Relaxed structures from a DFT study of these cases, among others:
- dicarbonyl(cyclopentadienyl)(ethyl)ruthenium adsorbed on a full inhibitor layer of acetylacetone (enol) (bound by Hacac + NH2* → C5H7O2* + NH3; 3.4 per nm²) on amorphous Si3N4 with 4.3 NH2 and 4.3 NH per nm²
- the reaction [C5H7O2]* + RuCpEt(CO)2 → [C5H7O2]Ru(C5H5)Et(CO)* + CO (RuCpEt(CO)2 = dicarbonyl(cyclopentadienyl)(ethyl)ruthenium) at a full inhibitor layer of acetylacetone (enol) (bound by Hacac + NH2* → C5H7O2* + NH3; 3.4 per nm²) on amorphous Si3N4 with 4.3 NH2 and 4.3 NH per nm²
- the reaction RuCpEt(CO)2 → RuC9H10O2* (in which the surface's Si-N bond parts; RuCpEt(CO)2 = dicarbonyl(cyclopentadienyl)(ethyl)ruthenium) at a full inhibitor layer of acetylacetone (enol) (bound by Hacac + NH2* → C5H7O2* + NH3; 3.4 per nm²) on amorphous Si3N4 with 4.3 NH2 and 4.3 NH per nm²
- the reaction N-H* + RuCpEt(CO)2 → N-RuEt(CO)2* + CpH (RuCpEt(CO)2 = dicarbonyl(cyclopentadienyl)(ethyl)ruthenium) at a full inhibitor layer of acetylacetone (enol) (bound by Hacac + NH2* → C5H7O2* + NH3; 3.4 per nm²) on amorphous Si3N4 with 4.3 NH2 and 4.3 NH per nm²
- the reaction RuCpEt(CO)2 → Ru(C5H5)Et(CO)* + CO (RuCpEt(CO)2 = dicarbonyl(cyclopentadienyl)(ethyl)ruthenium) at a full inhibitor layer of acetylacetone (enol) (bound by Hacac + NH2* → C5H7O2* + NH3; 3.4 per nm²) on amorphous Si3N4 with 4.3 NH2 and 4.3 NH per nm²
- dicarbonyl(cyclopentadienyl)(ethyl)ruthenium adsorbed on a full inhibitor layer of acetylacetone (enol) (bound by Hacac + NH2* → C5H7O2* + NH3; 3.4 per nm²), less one molecule per cell, on amorphous Si3N4 with 4.3 NH2 and 4.3 NH per nm²
- the reaction RuCpEt(CO)2 → RuC9H10O2* (in which the surface's Si-N bond parts; RuCpEt(CO)2 = dicarbonyl(cyclopentadienyl)(ethyl)ruthenium) at a full inhibitor layer of acetylacetone (enol) (bound by Hacac + NH2* → C5H7O2* + NH3; 3.4 per nm²), less one molecule per cell, on amorphous Si3N4 with 4.3 NH2 and 4.3 NH per nm²
- the reaction [C5H7O2]* + RuCpEt(CO)2 → [C5H7O2]Ru(C5H5)Et(CO)* + CO (RuCpEt(CO)2 = dicarbonyl(cyclopentadienyl)(ethyl)ruthenium) at a full inhibitor layer of acetylacetone (enol) (bound by Hacac + NH2* → C5H7O2* + NH3; 3.4 per nm²), less one molecule per cell, on amorphous Si3N4 with 4.3 NH2 and 4.3 NH per nm²

They can include metastable forms and reference structures, such as a clean host or a free molecule. Learned potentials proposed many of the starting structures, and made any amorphous part.

A slab (C28H58N42O9RuSi31), relaxed in r2SCAN+rVV10 with the first 39 atoms held:
169
Lattice="10.7284 0 0 0.5929 10.8538 0 0 0 32.5" pbc="T T F"
H 2.188 4.547 6
H 5.754 2.33 6.18
H 10.494 4.261 6.169
H 3.997 7.335 6.398
H 6.981 8.052 6.418
H 3.483 2.948 6.589
H 6.258 10.457 6.727
H 5.228 4.859 6.786
Si 1.007 4.577 6.898
H 1.956 8.568 7.009
H 10.335 1.802 7.179
N 3.734 6.919 7.282
Si 5.192 1.868 7.478
N 3.711 2.662 7.536
N 8.811 6.255 7.483
H 2.967 10.382 7.474
N 5.474 0.144 7.553
H 8.732 0.884 7.606
H 11.187 8.916 7.608
N 0.959 6.191 7.706
Si 7.428 7.49 7.714
N 8.138 0.096 7.828
Si 4.791 5.75 7.882
Si 2.231 7.385 7.867
N 10.335 8.554 8.019
N 1.193 3.546 8.275
Si 10.277 6.88 8.401
N 3.258 10.443 8.433
Si 10.619 2.415 8.501
N 6.178 6.616 8.522
Si 6.697 0.455 8.707
N 6.376 2.136 8.839
Si 2.889 3.427 8.774
Si 9.291 9.658 8.783
Si 8.696 4.95 8.914
N 7.897 8.588 8.904
N 9.094 3.269 8.985
N 3.942 4.813 9.137
N 2.371 7.853 9.543
Si 2.264 0.797 9.613
N 0.544 1.134 9.552
Si 3.49 9.263 9.636
Si 7.494 3.026 9.837
N 9.792 5.968 9.784
N 7.276 4.739 9.898
N 3.067 2.274 10.006
N 4.989 8.638 10.017
Si 6.648 8.92 10.045
Si 6.43 6.201 10.217
N 7.116 10.532 10.346
N 9.661 10.513 10.315
Si 3.934 5.097 10.825
N 3.431 10.57 10.804
Si 10.541 0.26 10.895
Si 1.972 7.073 11.107
N 7.051 7.587 11.097
N 5.018 6.29 11.245
N 2.319 5.342 11.329
N 7.77 2.429 11.444
Si 10.029 5.756 11.444
Si 8.442 10.346 11.514
Si 3.666 2.453 11.62
N 4.658 3.792 11.599
Si 4.714 7.954 11.633
N 0.979 9.688 11.64
N 11.111 7.056 11.73
N 10.52 4.108 11.759
N 3.046 7.989 12.139
N 4.752 1.269 12.196
N 10.503 1.368 12.25
Si 9.428 2.771 12.266
Si 1.414 4.227 12.337
Si 4.398 10.7 12.256
Si 10.657 8.564 12.427
N 8.975 8.864 12.372
Si 6.448 1.722 12.528
H 5.098 4.06 12.469
N 8.739 6.037 12.535
Si 7.937 7.517 12.528
N 2.228 2.71 12.601
N 5.301 9.283 12.597
N 7.415 0.39 12.913
Si 2.164 9.345 12.867
Si 1.284 1.371 13.203
H 8.538 5.275 13.182
N 2.955 10.83 13.31
H 5.332 9.083 13.6
O 6.224 2.857 13.73
H 7.742 10.656 13.695
N 9.024 3.299 13.823
H 3.591 5.998 13.828
O 1.147 4.844 13.894
O 7.009 7.592 13.923
N 0.892 8.744 13.88
H 3.755 4.263 14.184
H 8.457 2.734 14.433
H 9.74 3.757 14.385
H 6.165 5.229 14.451
C 3.415 5.225 14.581
H 1.033 8.009 14.561
O 0.736 1.622 14.747
C 1.971 5.12 14.902
H 10.363 10.444 14.891
O 5.605 0.275 15.045
C 6.31 3.174 15.021
O 4.412 8.115 14.995
H 9.339 8.463 15.019
H 9.101 1.176 15.106
H 9.253 6.707 15.155
C 7.367 7.706 15.211
C 6.574 4.621 15.257
H 7.655 4.79 15.293
H 3.314 1.218 15.389
H 3.993 5.465 15.467
C 8.82 7.642 15.519
C 9.198 0.207 15.588
H 8.812 10.623 15.766
C 1.28 1.357 15.947
H 2.819 2.821 15.94
O 9.964 4.692 16.035
C 5.867 0.913 16.069
C 2.701 1.75 16.121
C 6.201 2.32 16.073
C 5.005 7.964 16.064
H 6.163 4.946 16.211
C 1.529 5.28 16.182
C 6.441 7.845 16.198
H 8.999 7.724 16.59
C 10.926 5.06 16.71
C 9.923 0.33 16.88
C 0.545 0.809 16.95
H 2.291 5.539 16.905
H 6.34 2.776 17.045
H 3.057 1.517 17.123
H 3.164 8.091 17.136
H 6.836 7.861 17.206
C 4.21 7.876 17.347
C 5.848 0.254 17.421
H 5.813 10.223 17.392
H 7.462 10.802 17.68
H 4.299 6.871 17.773
H 1.018 0.725 17.919
O 9.898 10.794 17.902
H 4.587 8.561 18.109
H 5.521 0.932 18.208
C 10.768 5.274 18.194
H 9.713 5.271 18.46
H 0.515 6.203 18.516
H 0.529 4.454 18.73
H 1.543 8.546 18.802
H 9.694 2.264 18.853
C 1.274 8.996 19.747
C 10.108 1.932 19.815
H 0.467 2.081 19.758
H 2.714 10.703 19.886
Ru 10.411 10.685 19.926
C 1.871 10.166 20.293
C 8.071 0.095 20.381
H 10.362 7.666 20.469
C 10.979 8.539 20.608
O 6.969 0.229 20.731
H 9.815 3.835 20.848
C 9.543 2.774 20.947
H 8.453 2.719 20.984
C 1.169 10.48 21.502
C 10.89 9.483 21.684
H 9.912 2.44 21.92
H 0.805 0.43 22.184
H 10.213 9.421 22.523

A slab (C24H53N43O8RuSi31), relaxed in r2SCAN+rVV10 with the first 39 atoms held:
160
Lattice="10.7284 0 0 0.5929 10.8538 0 0 0 30" pbc="T T F"
H 2.188 4.547 6
H 5.754 2.33 6.18
H 10.494 4.261 6.169
H 3.997 7.335 6.398
H 6.981 8.052 6.417
H 3.483 2.948 6.589
H 6.258 10.457 6.727
H 5.228 4.859 6.786
Si 1.007 4.577 6.898
H 1.956 8.568 7.009
H 10.335 1.802 7.178
N 3.734 6.919 7.282
Si 5.192 1.868 7.478
N 3.711 2.662 7.536
N 8.811 6.255 7.483
H 2.967 10.382 7.474
N 5.474 0.144 7.553
H 8.732 0.884 7.606
H 11.187 8.916 7.608
N 0.959 6.191 7.706
Si 7.428 7.49 7.714
N 8.138 0.096 7.828
Si 4.791 5.75 7.882
Si 2.231 7.385 7.867
N 10.335 8.554 8.019
N 1.193 3.546 8.275
Si 10.277 6.88 8.401
N 3.258 10.443 8.433
Si 10.619 2.415 8.501
N 6.178 6.616 8.522
Si 6.697 0.455 8.707
N 6.376 2.136 8.839
Si 2.889 3.427 8.774
Si 9.291 9.658 8.783
Si 8.696 4.95 8.914
N 7.897 8.588 8.904
N 9.094 3.269 8.985
N 3.942 4.813 9.137
N 2.371 7.853 9.543
N 0.547 1.139 9.549
Si 2.266 0.796 9.615
Si 3.491 9.26 9.63
Si 7.499 3.025 9.844
N 9.782 5.975 9.789
N 7.274 4.738 9.893
N 3.064 2.272 10.013
N 4.986 8.623 10.002
Si 6.643 8.922 10.039
Si 6.427 6.196 10.217
N 7.105 10.534 10.338
N 9.648 10.543 10.3
Si 3.935 5.088 10.828
N 3.435 10.561 10.803
Si 10.531 0.271 10.88
Si 1.971 7.072 11.103
N 7.04 7.588 11.099
N 2.315 5.342 11.311
N 5.018 6.282 11.251
Si 10.019 5.767 11.447
N 7.791 2.454 11.462
Si 8.434 10.358 11.501
Si 3.656 2.448 11.635
N 4.64 3.787 11.61
Si 4.72 7.947 11.624
N 0.979 9.69 11.592
N 0.386 7.058 11.737
N 10.506 4.126 11.795
N 3.048 7.993 12.138
N 4.738 1.269 12.243
N 10.491 1.367 12.246
Si 9.428 2.777 12.292
Si 1.418 4.24 12.334
N 8.984 8.876 12.316
Si 4.385 10.706 12.257
Si 10.653 8.58 12.405
H 5.134 3.989 12.476
N 8.701 6.026 12.528
Si 7.956 7.537 12.514
Si 6.461 1.753 12.554
N 2.209 2.714 12.614
N 5.27 9.281 12.587
Si 2.149 9.363 12.83
N 7.388 0.37 12.901
Si 1.259 1.369 13.203
N 2.941 10.837 13.304
H 8.951 5.673 13.449
H 5.778 9.278 13.465
H 7.771 10.637 13.704
N 6.213 2.855 13.84
H 3.736 6.002 13.771
N 9.077 3.14 13.942
O 1.202 4.932 13.851
N 0.877 8.794 13.852
O 7.164 7.819 13.95
H 6.4 5.288 14.132
H 7.071 3.229 14.241
H 9.699 3.824 14.364
H 3.748 4.35 14.389
H 9.084 2.319 14.534
H 5.546 2.556 14.538
H 0.993 8.071 14.55
C 3.439 5.374 14.618
O 0.69 1.554 14.756
C 1.966 5.461 14.794
H 10.295 10.586 14.909
C 6.599 7.217 14.993
C 6.722 5.745 15.069
H 7.771 5.478 15.226
O 6.217 10.179 15.191
H 3.356 1.651 15.313
O 9.853 6.019 15.25
H 3.957 5.732 15.504
H 8.861 0.983 15.825
C 1.336 1.317 15.913
H 2.494 3.081 15.918
H 6.141 5.339 15.893
C 1.406 6.07 15.877
C 5.945 7.938 15.945
C 9.843 10.816 15.872
C 5.765 9.371 16.013
C 2.643 2.008 16.067
C 10.716 6.289 16.09
H 9.016 10.135 16.075
H 6.772 1.527 16.166
H 2.086 6.434 16.637
H 5.533 7.364 16.764
C 0.805 0.569 16.907
H 3.862 9.76 16.867
H 5.002 3.349 17.047
O 10.216 3.544 16.985
C 10.841 10.744 16.994
H 3.061 1.838 17.055
C 6.531 1.731 17.196
C 4.915 9.858 17.159
H 4.524 0.053 17.357
C 10.33 6.901 17.406
H 9.267 7.125 17.42
C 9.215 3.449 17.55
H 10.889 7.819 17.604
C 5.585 2.677 17.658
H 1.393 0.488 17.813
O 10.56 10.136 18.027
H 5.066 9.264 18.061
H 10.568 6.203 18.216
H 7.813 0.257 18.312
C 7.073 1.045 18.332
Ru 7.631 3.262 18.48
C 7.408 5.089 18.607
O 7.188 6.22 18.684
C 5.53 2.583 19.089
C 6.439 1.571 19.488
H 10.497 2.082 19.599
H 4.898 3.165 19.741
C 8.841 3.325 20.265
H 9.42 4.249 20.291
H 9.219 1.175 20.377
C 9.758 2.123 20.403
H 6.646 1.28 20.506
H 8.124 3.376 21.089
H 10.307 2.162 21.351

A slab (C24H53N43O8RuSi31), relaxed in r2SCAN+rVV10 with the first 39 atoms held:
160
Lattice="10.7284 0 0 0.5929 10.8538 0 0 0 30" pbc="T T F"
H 2.188 4.547 6
H 5.754 2.33 6.18
H 10.494 4.261 6.169
H 3.997 7.335 6.398
H 6.981 8.052 6.417
H 3.483 2.948 6.589
H 6.258 10.457 6.727
H 5.228 4.859 6.786
Si 1.007 4.577 6.898
H 1.956 8.568 7.009
H 10.335 1.802 7.178
N 3.734 6.919 7.282
Si 5.192 1.868 7.478
N 3.711 2.662 7.536
N 8.811 6.255 7.483
H 2.967 10.382 7.474
N 5.474 0.144 7.553
H 8.732 0.884 7.606
H 11.187 8.916 7.608
N 0.959 6.191 7.706
Si 7.428 7.49 7.714
N 8.138 0.096 7.828
Si 4.791 5.75 7.882
Si 2.231 7.385 7.867
N 10.335 8.554 8.019
N 1.193 3.546 8.275
Si 10.277 6.88 8.401
N 3.258 10.443 8.433
Si 10.619 2.415 8.501
N 6.178 6.616 8.522
Si 6.697 0.455 8.707
N 6.376 2.136 8.839
Si 2.889 3.427 8.774
Si 9.291 9.658 8.783
Si 8.696 4.95 8.914
N 7.897 8.588 8.904
N 9.094 3.269 8.985
N 3.942 4.813 9.137
N 2.371 7.853 9.543
Si 2.257 0.796 9.611
N 0.534 1.129 9.554
Si 3.486 9.264 9.633
Si 7.501 3.027 9.839
N 9.797 5.963 9.789
N 7.275 4.74 9.894
N 3.062 2.267 10.002
N 4.986 8.641 10.011
Si 6.645 8.92 10.039
Si 6.426 6.2 10.214
N 7.108 10.532 10.347
N 9.651 10.501 10.324
Si 3.931 5.098 10.825
N 3.423 10.567 10.801
Si 10.533 0.253 10.899
Si 1.961 7.08 11.109
N 7.051 7.587 11.089
N 5.013 6.295 11.238
N 2.311 5.349 11.317
N 7.802 2.455 11.453
Si 10.025 5.759 11.455
Si 8.426 10.336 11.522
Si 3.665 2.449 11.616
N 4.648 3.789 11.581
Si 4.704 7.957 11.622
N 0.969 9.684 11.647
N 11.102 7.061 11.745
N 10.517 4.123 11.817
N 3.039 7.995 12.14
N 4.748 1.269 12.23
Si 4.392 10.7 12.246
N 10.504 1.364 12.253
Si 9.441 2.767 12.29
H 5.153 3.988 12.442
Si 1.432 4.238 12.35
N 8.956 8.859 12.4
Si 6.464 1.773 12.536
N 8.72 6.032 12.535
Si 7.912 7.512 12.533
Si 10.645 8.568 12.45
N 2.226 2.71 12.595
N 5.294 9.28 12.596
N 7.399 0.396 12.906
Si 2.155 9.35 12.878
Si 1.284 1.372 13.201
H 8.526 5.302 13.211
N 2.957 10.833 13.304
H 3.648 6.148 13.633
H 5.256 9.05 13.597
H 7.802 10.675 13.717
N 6.207 2.922 13.788
N 9.053 3.175 13.92
O 1.25 4.87 13.907
O 6.949 7.546 13.913
N 0.881 8.768 13.894
H 3.895 4.452 14.08
H 7.04 3.368 14.158
H 9.786 3.667 14.433
C 3.534 5.421 14.438
H 8.791 2.374 14.483
H 5.567 2.633 14.515
H 1.007 8.087 14.632
H 9.565 0.023 14.775
O 0.757 1.608 14.756
C 2.109 5.29 14.831
H 9.344 8.089 15.023
O 4.372 8.35 15.045
H 3.421 1.688 15.214
H 9.048 6.362 15.222
C 7.289 7.578 15.21
H 4.144 5.746 15.276
C 8.721 7.353 15.54
O 5.891 0.255 15.742
C 9.322 0.03 15.838
C 1.449 1.247 15.865
C 2.752 1.939 16.046
H 2.597 3.022 16.037
H 9.054 10.246 16.024
H 9.087 1.061 16.118
H 5.495 4.232 16.118
C 1.699 5.582 16.097
C 4.974 8.146 16.1
O 10.274 4.6 16.155
C 6.377 7.801 16.198
H 8.143 3.884 16.625
H 8.903 7.463 16.607
C 11.081 10.385 16.649
C 0.985 0.322 16.731
C 6.045 0.932 16.668
C 0.407 5.306 16.684
H 2.442 6.034 16.743
H 3.231 1.651 16.978
C 5.944 4.114 17.091
H 6.776 7.744 17.203
H 3.189 8.482 17.245
C 7.34 3.906 17.348
O 10.992 9.34 17.289
C 4.243 8.268 17.415
H 1.632 0.064 17.561
C 10.897 5.921 18.042
H 11.028 7.006 17.991
H 4.357 7.353 18.004
H 4.684 9.073 18.011
H 7.938 9.775 17.961
Ru 6.182 2.068 18.116
C 5.265 4.158 18.329
H 8.618 1.062 18.44
H 9.894 5.682 18.389
H 4.202 4.295 18.466
C 7.505 3.837 18.754
H 0.902 5.543 18.76
C 7.702 0.809 18.979
C 4.909 1.074 19.007
C 8.074 10.163 18.973
H 8.439 3.661 19.265
C 6.235 3.975 19.371
H 8.941 9.642 19.393
O 4.075 0.492 19.553
H 7.196 9.878 19.558
H 7.809 1.169 20.006
H 6.036 3.972 20.431

A slab (C15H43N43O6Si31), relaxed in r2SCAN+rVV10 with the first 39 atoms held:
138
Lattice="10.7284 0 0 0.5929 10.8538 0 0 0 27.5" pbc="T T F"
H 2.188 4.547 6
H 5.754 2.33 6.18
H 10.494 4.261 6.169
H 3.997 7.335 6.398
H 6.981 8.052 6.417
H 3.483 2.948 6.589
H 6.258 10.457 6.727
H 5.228 4.859 6.786
Si 1.007 4.577 6.898
H 1.956 8.568 7.009
H 10.335 1.802 7.178
N 3.734 6.919 7.282
Si 5.192 1.868 7.478
N 3.711 2.662 7.536
N 8.811 6.255 7.483
H 2.967 10.382 7.474
N 5.474 0.144 7.553
H 8.732 0.884 7.605
H 11.187 8.916 7.608
N 0.959 6.191 7.706
Si 7.428 7.49 7.714
N 8.138 0.096 7.828
Si 4.791 5.75 7.882
Si 2.231 7.385 7.867
N 10.335 8.554 8.019
N 1.193 3.546 8.275
Si 10.277 6.88 8.401
N 3.258 10.443 8.433
Si 10.619 2.415 8.501
N 6.178 6.616 8.522
Si 6.697 0.455 8.707
N 6.376 2.136 8.839
Si 2.889 3.427 8.774
Si 9.291 9.658 8.783
Si 8.696 4.95 8.914
N 7.897 8.588 8.904
N 9.094 3.269 8.985
N 3.942 4.813 9.137
N 2.371 7.853 9.543
Si 2.257 0.797 9.61
N 0.536 1.132 9.556
Si 3.485 9.263 9.632
Si 7.501 3.026 9.841
N 9.793 5.966 9.79
N 7.275 4.738 9.894
N 3.065 2.266 10.001
N 4.986 8.641 10.011
Si 6.645 8.918 10.039
Si 6.426 6.198 10.215
N 7.106 10.531 10.346
N 9.653 10.509 10.321
Si 3.932 5.097 10.825
N 3.422 10.568 10.799
Si 10.535 0.257 10.901
Si 1.962 7.077 11.11
N 7.052 7.585 11.088
N 5.013 6.293 11.238
N 2.312 5.347 11.315
N 7.802 2.45 11.454
Si 10.023 5.76 11.456
Si 8.427 10.341 11.516
Si 3.666 2.449 11.617
N 4.651 3.787 11.579
Si 4.702 7.954 11.621
N 0.973 9.683 11.638
N 11.102 7.062 11.743
N 10.518 4.123 11.811
N 3.037 7.992 12.141
N 4.748 1.268 12.235
Si 4.391 10.698 12.241
N 10.508 1.363 12.263
Si 9.445 2.77 12.296
H 5.155 3.993 12.44
Si 1.431 4.24 12.351
Si 10.645 8.572 12.442
N 8.958 8.864 12.388
Si 6.465 1.775 12.544
N 8.718 6.035 12.54
Si 7.915 7.516 12.531
N 2.228 2.711 12.594
N 5.291 9.277 12.598
N 7.401 0.393 12.906
Si 2.154 9.349 12.876
Si 1.289 1.373 13.207
H 8.564 5.331 13.254
N 2.96 10.83 13.302
H 5.221 9.032 13.593
H 7.822 10.663 13.714
N 6.214 2.907 13.803
H 3.701 6.09 13.757
N 9.053 3.184 13.913
O 1.242 4.881 13.897
O 6.957 7.566 13.915
N 0.873 8.779 13.891
H 3.851 4.357 14.086
H 7.025 3.392 14.169
H 9.739 3.729 14.438
H 8.77 2.407 14.498
H 5.517 2.705 14.504
C 3.534 5.314 14.507
H 0.995 8.096 14.628
O 0.809 1.617 14.779
H 9.482 0.1 14.91
C 2.092 5.236 14.86
O 4.327 8.282 15.001
H 9.313 8.426 14.981
H 3.477 1.624 15.115
H 9.135 6.686 15.225
C 7.302 7.769 15.194
H 4.145 5.539 15.379
C 8.747 7.663 15.523
C 1.527 1.212 15.857
C 9.325 0.192 15.988
C 2.87 1.842 16
O 10.122 4.797 16.037
H 2.754 2.928 16.069
C 1.653 5.516 16.117
C 4.948 8.203 16.063
H 9.236 1.257 16.217
C 6.384 8.04 16.166
H 9.011 10.518 16.28
C 0.31 5.355 16.639
H 8.935 7.813 16.583
C 1.049 0.311 16.739
C 11.091 10.46 16.732
H 2.403 5.88 16.809
H 3.387 1.478 16.886
H 6.796 8.115 17.165
H 3.14 8.452 17.192
C 4.2 8.28 17.372
O 10.965 9.427 17.383
H 1.714 0.013 17.541
H 4.338 7.353 17.937
C 10.813 5.924 18.018
H 10.963 7.008 17.999
H 4.606 9.081 17.996
H 9.804 5.695 18.355
H 0.81 5.514 18.725

A slab (C15H43N43O6Si31), relaxed in r2SCAN+rVV10 with the first 39 atoms held:
138
Lattice="10.7284 0 0 0.5929 10.8538 0 0 0 27.5" pbc="T T F"
H 2.188 4.547 6
H 5.754 2.33 6.18
H 10.494 4.261 6.169
H 3.997 7.335 6.398
H 6.981 8.052 6.417
H 3.483 2.948 6.589
H 6.258 10.457 6.727
H 5.228 4.859 6.786
Si 1.007 4.577 6.898
H 1.956 8.568 7.009
H 10.335 1.802 7.178
N 3.734 6.919 7.282
Si 5.192 1.868 7.478
N 3.711 2.662 7.536
N 8.811 6.255 7.483
H 2.967 10.382 7.474
N 5.474 0.144 7.553
H 8.732 0.884 7.605
H 11.187 8.916 7.608
N 0.959 6.191 7.706
Si 7.428 7.49 7.714
N 8.138 0.096 7.828
Si 4.791 5.75 7.882
Si 2.231 7.385 7.867
N 10.335 8.554 8.019
N 1.193 3.546 8.275
Si 10.277 6.88 8.401
N 3.258 10.443 8.433
Si 10.619 2.415 8.501
N 6.178 6.616 8.522
Si 6.697 0.455 8.707
N 6.376 2.136 8.839
Si 2.889 3.427 8.774
Si 9.291 9.658 8.783
Si 8.696 4.95 8.914
N 7.897 8.588 8.904
N 9.094 3.269 8.985
N 3.942 4.813 9.137
N 2.371 7.853 9.543
Si 2.257 0.797 9.61
N 0.536 1.132 9.556
Si 3.485 9.263 9.632
Si 7.501 3.026 9.841
N 9.794 5.966 9.79
N 7.275 4.738 9.894
N 3.065 2.266 10.002
N 4.986 8.641 10.011
Si 6.645 8.918 10.039
Si 6.426 6.198 10.215
N 7.106 10.53 10.346
N 9.652 10.51 10.321
Si 3.932 5.097 10.825
N 3.422 10.567 10.799
Si 10.535 0.257 10.901
Si 1.961 7.077 11.109
N 7.053 7.585 11.088
N 5.013 6.294 11.238
N 2.312 5.347 11.315
N 7.802 2.45 11.454
Si 10.022 5.76 11.456
Si 8.427 10.34 11.516
Si 3.666 2.449 11.617
N 4.651 3.787 11.58
Si 4.7 7.954 11.621
N 0.972 9.684 11.639
N 11.102 7.062 11.743
N 10.517 4.123 11.811
N 3.036 7.993 12.141
N 4.747 1.268 12.235
Si 4.39 10.698 12.241
N 10.507 1.363 12.263
Si 9.444 2.77 12.296
H 5.154 3.993 12.44
Si 1.431 4.24 12.351
Si 10.645 8.572 12.442
N 8.957 8.864 12.388
Si 6.465 1.775 12.544
N 8.718 6.034 12.54
Si 7.914 7.516 12.531
N 2.228 2.711 12.593
N 5.29 9.277 12.598
N 7.4 0.393 12.905
Si 2.153 9.349 12.876
Si 1.288 1.374 13.206
H 8.565 5.332 13.255
N 2.959 10.83 13.303
H 5.219 9.031 13.593
H 7.82 10.664 13.713
N 6.214 2.907 13.803
H 3.708 6.079 13.756
N 9.053 3.183 13.913
O 1.242 4.882 13.896
O 6.956 7.566 13.914
N 0.872 8.781 13.892
H 3.847 4.347 14.091
H 7.026 3.391 14.168
H 9.736 3.731 14.438
H 8.772 2.406 14.497
H 5.518 2.703 14.504
C 3.534 5.306 14.508
H 0.995 8.097 14.628
O 0.809 1.62 14.779
H 9.476 0.1 14.914
C 2.091 5.236 14.859
O 4.319 8.268 14.993
H 9.303 8.452 14.982
H 3.478 1.625 15.117
H 9.139 6.711 15.222
C 7.299 7.778 15.192
H 4.145 5.531 15.38
C 8.744 7.683 15.523
C 1.526 1.218 15.858
C 9.323 0.205 15.991
C 2.87 1.848 15.999
O 10.115 4.814 16.026
H 2.755 2.934 16.062
C 1.65 5.521 16.114
C 4.942 8.207 16.056
H 9.242 1.272 16.209
C 6.377 8.051 16.162
H 9.007 10.54 16.291
C 0.305 5.367 16.632
H 8.929 7.831 16.583
C 1.047 0.321 16.743
C 11.088 10.472 16.736
H 2.399 5.884 16.807
H 3.385 1.488 16.888
H 6.789 8.136 17.16
H 3.131 8.457 17.182
C 4.193 8.301 17.364
O 10.96 9.441 17.39
H 1.71 0.026 17.546
H 4.344 7.389 17.95
C 10.805 5.937 18.01
H 10.969 7.02 17.994
H 4.588 9.121 17.97
H 9.791 5.72 18.339
H 0.793 5.517 18.721
